Relaxed surfaces of Co21Sc2B6 (Fm-3m)

Miller indices refer to the conventional cell with roughly a = 10.5 Å. A slab's termination, or an adsorbate's site, needn't be the most stable one. Unless it was free, the lattice is the bulk crystal's, which may come from another functional.

A (111) slab (12 B, 42 Co and 4 Sc atoms, net moment 58.4 μB), relaxed in r2SCAN with the first 23 atoms held:
58
Lattice="7.443 0 0 -3.7215 6.4458 0 0 0 26.0803" pbc="T T F"
Co 0 1.946 11.177
Co -2.036 5.473 11.177
Co 2.036 5.473 11.177
Co 3.721 0.671 11.438
Co 2.442 2.887 11.438
Co 5.001 2.887 11.438
B 1.724 0.995 11.896
B 5.719 0.995 11.896
B 3.721 4.455 11.896
Sc 0 4.297 12.008
Co 0 0 12.553
Co -1.162 2.149 13.527
Co 1.162 2.149 13.527
Co 3.721 2.149 13.527
Co -2.442 4.365 13.527
Co 2.442 4.365 13.527
Co -1.28 6.378 13.527
Co 1.28 6.378 13.527
Co 0 4.297 14.501
Sc 0 0 15.046
B -1.724 3.302 15.158
B 1.724 3.302 15.158
B 0 6.288 15.158
Co 2.49 0.034 7.527
Co 4.952 0.034 7.527
Co 1.274 2.14 7.527
Co 6.169 2.14 7.527
Co 2.505 4.272 7.527
Co 4.938 4.272 7.527
Co 0 4.297 7.668
Co 0 0 8.116
Sc 3.721 2.149 8.865
B 0 1.97 9.117
B -2.015 5.461 9.117
B 2.015 5.461 9.117
Co -1.288 3.553 9.57
Co 1.288 3.553 9.57
Co 0 5.785 9.57
Co 1.665 0.961 9.766
Co 5.778 0.961 9.766
Co 3.721 4.523 9.766
Co 2.442 1.41 15.634
Co 5.001 1.41 15.634
Co 3.721 3.626 15.634
Co 0 2.331 15.824
Co -1.703 5.28 15.824
Co 1.703 5.28 15.824
Co -1.682 3.326 17.253
Co 1.682 3.326 17.253
Co 0 6.24 17.253
Co 1.265 0.73 17.489
Co 6.178 0.73 17.489
Co 3.721 4.985 17.489
B 0 2.32 17.854
B -1.712 5.286 17.854
B 1.712 5.286 17.854
Sc 3.721 2.149 18.106
Co 0 4.297 18.529

A (111) slab (12 B, 42 Co and 4 Sc atoms, net moment 57.9 μB), relaxed in r2SCAN with the first 19 atoms held:
58
Lattice="7.443 0 0 -3.7215 6.4458 0 0 0 26.5091" pbc="T T F"
Co 0 1.946 12.151
Co -2.036 5.473 12.151
Co 2.036 5.473 12.151
Co 3.721 0.671 12.412
Co 2.442 2.887 12.412
Co 5.001 2.887 12.412
B 1.724 0.995 12.87
B 5.719 0.995 12.87
B 3.721 4.455 12.87
Sc 0 4.297 12.982
Co 0 0 13.527
Co -1.162 2.149 14.501
Co 1.162 2.149 14.501
Co 3.721 2.149 14.501
Co -2.442 4.365 14.501
Co 2.442 4.365 14.501
Co -1.28 6.378 14.501
Co 1.28 6.378 14.501
Co 0 4.297 15.475
Co 3.721 2.149 7.526
Co 2.506 0.06 8.466
Co 4.937 0.06 8.466
Co 1.305 2.141 8.466
Co 6.138 2.141 8.466
Co 2.52 4.245 8.466
Co 4.923 4.245 8.466
Co 0 4.297 8.619
Co 0 0 9.053
Sc 3.721 2.149 9.987
B 0 1.967 10.056
B -2.018 5.462 10.056
B 2.018 5.462 10.056
Co -1.283 3.557 10.527
Co 1.283 3.557 10.527
Co 0 5.778 10.527
Co 1.631 0.942 10.751
Co 5.812 0.942 10.751
Co 3.721 4.562 10.751
Sc 0 0 15.997
B -1.717 3.306 16.18
B 1.717 3.306 16.18
B 0 6.28 16.18
Co 2.446 1.412 16.616
Co 4.997 1.412 16.616
Co 3.721 3.621 16.616
Co 0 2.321 16.766
Co -1.712 5.286 16.766
Co 1.712 5.286 16.766
Co -1.564 3.394 18.262
Co 1.564 3.394 18.262
Co 0 6.104 18.262
Co 1.276 0.737 18.458
Co 6.167 0.737 18.458
Co 3.721 4.972 18.458
B 0 2.258 18.752
B -1.766 5.317 18.752
B 1.766 5.317 18.752
Sc 3.721 2.149 19.033

A (100) slab (12 B, 42 Co and 4 Sc atoms, net moment 59.3 μB), relaxed in r2SCAN with the first 29 atoms held:
58
Lattice="7.443 0 0 0 7.443 0 0 0 24.7975" pbc="T T F"
Co 0 0 10.275
Co 2.559 0 10.275
Co 4.884 0 10.275
B 1.997 1.997 10.275
B 5.445 1.997 10.275
Co 0 2.559 10.275
Co 0 4.884 10.275
B 1.997 5.445 10.275
B 5.445 5.445 10.275
Co 3.721 2.036 11.467
Co 2.036 3.721 11.467
Co 5.407 3.721 11.467
Co 3.721 5.407 11.467
Co 1.28 1.28 12.085
Co 6.163 1.28 12.085
Co 1.28 6.163 12.085
Co 6.163 6.163 12.085
B 3.721 3.721 12.713
Sc 3.721 0 12.906
Sc 0 3.721 12.906
B 0 0 13.1
Co 2.442 2.442 13.728
Co 5.001 2.442 13.728
Co 2.442 5.001 13.728
Co 5.001 5.001 13.728
Co 1.686 0 14.346
Co 5.757 0 14.346
Co 0 1.686 14.346
Co 0 5.757 14.346
Sc 3.721 0 7.703
Sc 0 3.721 7.703
B 0 0 7.912
B 3.721 3.721 8.216
Co 1.322 1.322 8.485
Co 6.121 1.322 8.485
Co 1.322 6.121 8.485
Co 6.121 6.121 8.485
Co 3.721 1.995 9.071
Co 1.995 3.721 9.071
Co 5.448 3.721 9.071
Co 3.721 5.448 9.071
B 1.65 1.65 15.501
B 5.793 1.65 15.501
Co 3.721 3.721 15.5
B 1.65 5.793 15.501
B 5.793 5.793 15.501
Co 3.721 1.192 15.557
Co 1.192 3.721 15.557
Co 6.251 3.721 15.557
Co 3.721 6.251 15.557
Co 1.825 0 16.798
Co 5.618 0 16.798
Co 0 1.825 16.798
Co 0 5.618 16.798
Co 2.474 2.474 17.184
Co 4.969 2.474 17.184
Co 2.474 4.969 17.184
Co 4.969 4.969 17.184

A (110) slab (18 B, 63 Co and 6 Sc atoms, net moment 89.2 μB), relaxed in r2SCAN with the first 29 atoms held:
87
Lattice="7.443 0 0 0 10.526 0 0 0 24.9022" pbc="T T F"
Co 3.721 5.263 11.171
Co 1.28 1.81 11.289
Co 6.163 1.81 11.289
Co 1.28 8.716 11.289
Co 6.163 8.716 11.289
Co 0 4.071 11.695
B 1.724 5.263 11.733
B 5.719 5.263 11.733
Co 0 6.455 11.695
B 1.997 0 12.007
B 5.445 0 12.007
Co 3.721 1.192 12.045
Co 3.721 9.334 12.045
Co 2.442 3.453 12.451
Co 5.001 3.453 12.451
Co 2.442 7.073 12.451
Co 5.001 7.073 12.451
Co 0 0 12.569
Co 2.036 1.192 13.731
Co 5.407 1.192 13.731
B 3.721 2.438 13.731
Sc 0 2.631 13.731
Co 1.162 5.263 13.731
Co 3.721 5.263 13.731
Co 6.281 5.263 13.731
Sc 0 7.894 13.731
B 3.721 8.088 13.731
Co 2.036 9.334 13.731
Co 5.407 9.334 13.731
Co 0 0 7.678
Co 2.523 3.475 7.696
Co 4.92 3.475 7.696
Co 2.523 7.051 7.696
Co 4.92 7.051 7.696
Co 3.721 1.232 7.911
Co 3.721 9.294 7.911
B 2.042 0 8.076
B 5.401 0 8.076
Co 0 3.97 8.201
Co 0 6.556 8.201
B 1.62 5.263 8.295
B 5.823 5.263 8.295
Co 1.298 1.799 8.719
Co 6.145 1.799 8.719
Co 1.298 8.727 8.719
Co 6.145 8.727 8.719
Co 3.721 5.263 8.798
Co 0 0 10.041
Co 2.563 0 10.037
Co 4.88 0 10.037
Sc 3.721 2.625 10.029
B 0 2.808 9.998
Co 1.658 4.076 10.004
Co 5.785 4.076 10.004
Co 1.658 6.45 10.004
Co 5.785 6.45 10.004
B 0 7.718 9.998
Sc 3.721 7.901 10.029
Co 0 0 14.908
Co 2.454 3.455 15.025
Co 4.989 3.455 15.025
Co 2.454 7.071 15.025
Co 4.989 7.071 15.025
B 2.058 0 15.366
B 5.385 0 15.366
Co 3.721 1.25 15.462
Co 3.721 9.276 15.462
Co 0 4.089 15.677
B 1.778 5.263 15.7
B 5.665 5.263 15.7
Co 0 6.436 15.677
Co 1.307 1.812 16.269
Co 6.136 1.812 16.269
Co 1.307 8.714 16.269
Co 6.136 8.714 16.269
Co 3.721 5.263 16.496
Co 0 0 17.232
Co 2.485 0 17.31
Co 4.958 0 17.31
B 0 2.848 17.346
B 0 7.678 17.346
Co 1.55 4.113 17.409
Co 5.893 4.113 17.409
Co 1.55 6.413 17.409
Co 5.893 6.413 17.409
Sc 3.721 2.655 17.473
Sc 3.721 7.871 17.473
